Relaxed structures: amorphous Zr61Sr39 oxide

A learned potential made each cell by melting and quenching, and DFT then relaxed it at 0 K.

A cell of the glass, with its volume free (O63Sr15Zr24), relaxed in r2SCAN+rVV10:
102
Lattice="11.5657 0 0 0 11.5657 0 0 0 11.5657" pbc="T T T"
O 11.077 2.212 0.34
Zr 8.999 1.377 0.497
O 7.173 6.622 0.507
O 10.458 5.221 0.6
O 9.354 8.64 0.802
Sr 5.301 11.287 0.809
Zr 7.241 8.482 0.938
O 0.98 9.416 0.893
Zr 3.091 8.466 1.223
O 5.865 3.159 1.306
O 3.142 6.553 1.378
O 7.385 0.939 1.467
O 5.229 8.598 1.636
Sr 1.382 0.88 1.669
O 9.001 3.045 1.748
Sr 5.317 5.541 1.696
O 10.044 11.412 1.757
O 1.55 3.712 1.943
Zr 11.026 3.664 1.905
Zr 10.801 9.493 1.911
O 3.717 1.03 2.017
Sr 8.928 6.067 2.447
Zr 7.175 2.645 2.842
O 3.223 9.45 2.969
O 7.418 8.356 3.059
O 11.444 2.098 3.247
O 7.111 4.602 3.292
O 5.719 11.052 3.279
O 10.334 8.146 3.368
O 0.274 10.535 3.455
O 10.96 4.802 3.569
Zr 5.386 9.135 3.688
Zr 10.262 0.526 3.844
Zr 4.213 0.928 3.843
Zr 1.841 3.77 4.011
O 8.673 1.721 4.118
O 2.177 0.675 4.373
O 5.949 1.978 4.429
O 3.545 2.934 4.426
Zr 1.98 10.062 4.463
O 4.784 7.345 4.581
Zr 8.822 8.556 4.722
O 2.234 5.525 4.824
O 9.286 10.531 4.831
O 8.74 6.526 5.103
Sr 0.048 6.729 5.055
O 1.961 8.257 5.229
O 4.048 10.548 5.151
Sr 6.531 5.727 5.312
O 6.847 9.25 5.398
Sr 7.285 0.255 5.533
Sr 9.99 3.435 5.464
O 10.99 0.881 5.722
O 0.955 3.146 5.75
Zr 3.352 6.841 5.969
Zr 1.356 1.204 6.233
O 9.946 8.223 6.496
O 1.664 10.668 6.462
Sr 4.998 3.004 6.567
O 8.105 4.447 6.807
O 4.462 5.362 6.842
O 10.789 5.352 6.991
Zr 3.664 10.279 7.169
Sr 10.571 10.524 7.158
Zr 9.123 6.37 7.309
O 4.406 8.428 7.324
Zr 6.553 9.051 7.327
O 3.179 1.603 7.383
O 7.967 1.62 7.503
O 1.836 6.76 7.484
O 7.119 7.16 7.517
O 5.533 10.929 7.541
Sr 1.355 4.351 7.78
O 8.127 10.001 8.045
O 0.629 1.101 8.194
Zr 8.097 3.304 8.522
O 6.079 3.522 8.819
Sr 5.669 5.916 9.026
Zr 0.721 7.4 8.98
O 2.907 10.798 8.972
O 10.179 7.123 9.204
O 0.203 9.422 9.162
Sr 7.029 0.207 9.29
O 10.207 3.334 9.315
O 8.368 5.318 9.262
Zr 2.813 1.29 9.376
O 0.574 5.516 9.782
Zr 11.339 1.685 9.935
O 1.763 2.911 9.85
Sr 9.388 9.353 10.052
Zr 10.172 5.252 10.199
O 9.763 0.413 10.271
O 4.615 1.396 10.376
O 2.027 7.87 10.415
Zr 1.746 9.969 10.454
O 7.702 2.351 10.57
O 1.362 0.424 10.769
Zr 5.695 3.036 10.89
O 4.65 4.72 10.91
O 7.06 9.829 11.018
Sr 2.239 4.92 11.459
O 3.505 9.905 11.454

A cell of the glass, with its volume free (O63Sr15Zr24), relaxed in r2SCAN+rVV10:
102
Lattice="11.4385 0 0 0 11.4385 0 0 0 11.4385" pbc="T T T"
O 0.396 6.606 0.04
Zr 6.805 5.341 0.096
Zr 8.516 8.271 0.215
O 7.028 9.809 0.164
Zr 10.65 10.937 0.192
Sr 2.884 6.264 0.375
O 6.153 2.45 0.623
Sr 1.169 2.766 0.578
O 4.243 8.431 0.627
O 10.216 3.871 0.845
O 3.662 2.952 1.031
O 8.933 6.399 1.03
Zr 7.107 0.747 1.099
O 5.042 11.361 1.302
O 9.764 9.366 1.53
Sr 2.384 10.568 1.479
O 0.164 0.429 1.648
Zr 5.582 9.334 1.708
O 6.409 4.969 1.997
O 8.339 2.123 2.131
Zr 5.097 3.45 2.32
O 7.286 8.353 2.322
Sr 11.258 7.376 2.445
O 2.176 6.489 2.661
O 0.4 2.896 2.921
Zr 9.886 3.548 2.88
O 7.333 11.248 2.948
O 1.394 9.13 3.214
Sr 7.914 6.206 3.412
O 4.509 9.118 3.47
Zr 8.781 9.617 3.492
O 2.179 0.513 3.571
Zr 0.24 0.925 3.613
O 4.023 4.53 3.571
O 5.823 2.089 3.662
O 10.431 5.278 3.66
Zr 2.755 7.928 3.896
O 10.273 10.82 4.007
Zr 7.816 1.605 4.07
Sr 4.375 0.168 4.214
O 8.121 3.806 4.229
Sr 1.448 4.641 4.196
O 9.549 7.959 4.186
O 9.87 1.977 4.337
O 6.271 5.525 5.232
O 1.153 7.11 5.264
O 7.666 9.843 5.281
O 3.034 3.113 5.449
O 3.792 6.65 5.388
Sr 0.469 9.761 5.544
Zr 4.368 4.692 5.558
O 0.503 0.826 5.745
Sr 5.788 8.097 5.706
O 2.856 9.011 5.9
O 7.6 1.977 6.117
Zr 7.335 4.065 6.141
Sr 10.31 6.49 6.085
O 3.626 0.525 6.508
Zr 2.028 1.832 6.522
O 0.537 3.561 6.621
Sr 10.055 1.836 6.774
O 7.969 7.426 6.838
Zr 2.396 7.063 6.923
O 5.503 3.673 7.04
O 10.339 8.892 7.128
Zr 8.472 9.421 7.068
O 3.129 5.115 7.345
O 8.588 4.907 7.398
O 5.364 9.814 7.413
Zr 3.402 10.151 7.563
Sr 5.735 1.143 7.757
O 0.72 6.332 7.906
O 1.349 10.62 7.963
O 8.493 11.37 8.022
Zr 1.117 4.361 8.416
O 1.768 2.164 8.517
O 5.795 6.192 8.462
O 2.969 8.217 8.492
Zr 7.777 6.536 8.671
O 7.512 8.889 8.912
Zr 4.446 4.583 8.983
Sr 0.14 8.423 9.28
O 3.689 11.258 9.34
O 4.7 2.662 9.44
Zr 1.589 0.322 9.613
O 11.014 4.145 9.66
Sr 5.142 8.493 9.722
O 2.565 4.677 9.845
Zr 7.861 10.717 9.816
O 9.459 7.06 9.858
O 6.343 0.56 10.233
O 8.105 4.727 10.159
O 11.198 1.068 10.323
Sr 9.245 2.597 10.408
O 9.577 9.617 10.388
O 6.914 7.186 10.825
O 4.962 5.221 10.865
O 0.921 10.138 10.88
Zr 4.474 1.48 11.037
Zr 10.269 5.55 11.015
O 2.533 0.966 11.321
O 8.762 0.469 11.37

A cell of the glass, with its volume free (O61Sr15Zr23), relaxed in r2SCAN+rVV10:
99
Lattice="11.3087 0 0 0 11.3087 0 0 0 11.3087" pbc="T T T"
Zr 8.125 7.86 0.087
O 3.935 4.113 0.173
O 10.811 2.315 0.349
Zr 4.962 8.25 0.491
O 8.545 3.99 0.637
Sr 3.225 0.011 0.664
O 7.609 1.16 0.703
O 1.055 8.202 0.988
O 1.246 5.388 1.165
Sr 10.857 10.195 1.158
O 3.535 6.946 1.638
O 6.662 7.364 1.601
Zr 11.018 6.776 1.72
O 9.389 8.246 1.918
O 4.276 9.429 2.118
Sr 3.316 3.245 2.28
O 7.092 10.056 2.316
O 6.176 4.315 2.398
Zr 7.922 0.594 2.582
Zr 8.167 4.511 2.552
Zr 2.301 8.364 2.646
Sr 10.807 2.582 2.717
O 1.718 10.344 2.698
O 10.207 5.113 2.771
O 9.785 0.297 2.901
O 4.256 0.886 3.028
O 1.623 2.036 3.275
Zr 7.849 8.36 3.273
O 8.293 2.682 3.355
Sr 5.114 6.269 3.512
O 0.572 7.542 3.525
Zr 5.219 10.42 3.644
O 7.721 6.256 3.906
Zr 2.283 0.423 4.169
O 6.805 0.358 4.351
Sr 5.95 2.618 4.368
O 3.232 7.619 4.357
O 3.853 4.275 4.451
O 6.172 8.736 4.499
Sr 0.647 5.412 4.794
O 8.773 9.156 4.83
O 3.74 10.269 5.046
O 0.67 0.118 5.428
Sr 9.335 0.695 5.639
Sr 11.149 9.004 5.745
O 2.866 1.611 5.813
O 10.891 2.788 5.931
O 9.735 5.343 5.869
Zr 7.847 5.892 5.938
O 6.105 4.844 6.075
Zr 3.385 8.125 6.278
Zr 3.936 4.104 6.384
Zr 7.12 9.364 6.382
O 1.364 7.187 6.513
O 5.191 2.441 6.657
O 8.24 2.542 6.702
Zr 1.128 1.775 6.752
O 1.91 4.084 6.771
O 5.231 8.49 6.95
O 3.677 6.124 7.092
O 7.749 7.516 7.059
O 9.069 10.067 7.229
Sr 4.205 0.173 7.375
Zr 9.799 3.797 7.351
O 6.521 10.881 7.449
O 2.685 9.489 7.725
Zr 6.672 3.265 7.79
O 8.052 4.879 7.876
O 11.252 0.585 8.027
Zr 1.678 5.78 8
O 11.051 5.295 8.264
Sr 5.716 6.693 8.481
O 0.053 8.799 8.501
O 2.058 1.94 8.598
O 4.926 4.067 8.724
Sr 9.523 7.056 8.739
Zr 10.136 10.33 8.855
O 10.253 2.869 9.154
Zr 1.902 9.085 9.493
O 7.3 2.536 9.56
O 2.021 7.067 9.645
O 2.102 4.552 9.683
O 4.535 1.139 9.935
Zr 3.476 2.837 9.877
Sr 6.688 11.238 9.91
Zr 0.503 1.421 10.02
O 7.545 6.504 10.142
O 9.149 9.164 10.226
O 9.722 0.457 10.285
O 0.967 10.747 10.426
O 4.668 6.621 10.635
Sr 11.081 4.59 10.686
O 3.549 9.316 10.692
Zr 8.867 2.244 10.832
O 6.468 9.04 10.787
Sr 6.262 4.653 11.114
O 2.119 2.009 11.222
Zr 2.839 5.851 11.216
O 10.002 6.642 11.28

A cell of the glass, with its volume free (O63Sr15Zr24), relaxed in r2SCAN+rVV10:
102
Lattice="11.504 0 0 0 11.504 0 0 0 11.504" pbc="T T T"
Sr 1.244 4.745 0.031
O 4.301 5.212 0.072
O 11.133 2.635 0.425
O 3.208 8.558 0.535
O 7.166 9.711 0.462
O 10.045 8.804 0.599
Zr 6.108 5.91 0.665
O 7.999 0.962 0.822
Zr 9.071 10.659 0.836
O 4.684 10.711 0.928
O 1.94 0.815 0.993
Zr 6.045 0.73 1.193
Zr 10.033 6.834 1.345
O 4.815 2.525 1.402
O 0.615 6.862 1.402
O 7.896 6.848 1.508
O 5.321 7.714 1.594
O 10.673 0.027 1.865
O 1.27 9.338 2.046
O 2.194 4.066 2.055
Zr 2.836 2.307 2.193
O 9.652 4.934 2.173
Zr 3.699 9.4 2.449
O 5.982 5.022 2.641
Sr 10.132 2.433 2.717
Zr 7.089 8.517 2.668
Zr 1.059 11.326 2.689
Sr 3.544 5.83 2.827
O 8.498 10.026 2.811
O 6.088 1.073 3.166
O 1.087 1.775 3.337
O 10.27 7.593 3.347
Zr 5.792 3.037 3.42
O 7.826 3.263 3.416
Zr 0.764 7.645 3.363
O 5.521 9.407 3.444
Zr 8.115 5.301 3.498
O 2.895 10.967 3.496
O 2.949 8.089 3.824
O 3.78 2.649 3.927
O 1.257 5.892 4.234
O 7.327 7.221 4.154
Zr 9.779 10.62 4.282
O 9.438 0.943 4.494
O 0.314 10.597 4.466
Sr 1.665 3.468 4.956
O 8.899 4.978 5.233
O 3.662 5.488 5.277
O 0.784 8.184 5.408
O 5.911 3.32 5.493
Sr 5.223 7.736 5.474
Zr 2.088 9.793 5.452
O 4.04 10.16 5.702
Sr 4.703 1.013 5.844
Sr 8.27 2.496 5.872
Sr 9.832 7.1 5.945
O 9.098 9.607 5.851
Zr 1.981 6.542 6.168
Zr 4.654 4.424 6.725
O 3.252 2.777 6.848
O 6.979 0.648 6.883
O 3.114 7.985 6.946
O 0.493 3.041 6.976
Zr 7.595 10.317 7.063
O 5.651 6.045 7.24
O 0.298 6.27 7.19
O 5.992 9.193 7.266
O 1.871 10.399 7.272
O 9.803 0.994 7.639
Zr 4.053 9.899 7.735
O 2.758 5.166 7.767
O 4.278 0.224 8.19
Zr 10.679 2.546 8.374
Zr 2.063 3.342 8.376
O 9.316 6.691 8.354
Sr 11.193 10.538 8.496
Sr 7.379 5.268 8.686
O 5.248 3.862 8.768
O 8.308 10.221 8.839
O 8.876 3.286 8.981
Zr 11.21 6.407 9.106
O 0.34 4.316 9.302
Sr 3.867 6.703 9.272
Sr 7.738 1.055 9.383
O 0.678 1.496 9.373
O 11.161 8.389 9.676
O 4.219 9.238 9.687
Sr 8.62 8.237 10.076
O 2.949 2.952 10.238
O 1.588 6.861 10.26
Sr 3.329 0.235 10.378
O 6.197 7.236 10.537
O 9.952 0.021 10.688
O 5.637 1.423 10.745
Zr 4.925 3.363 10.653
O 1.144 10.459 10.716
O 10.135 5.987 11.001
O 6.82 4.349 11.122
Zr 0.184 0.869 11.25
Sr 9.141 3.808 11.375
Zr 1.064 8.54 11.358
Zr 5.237 8.921 11.353
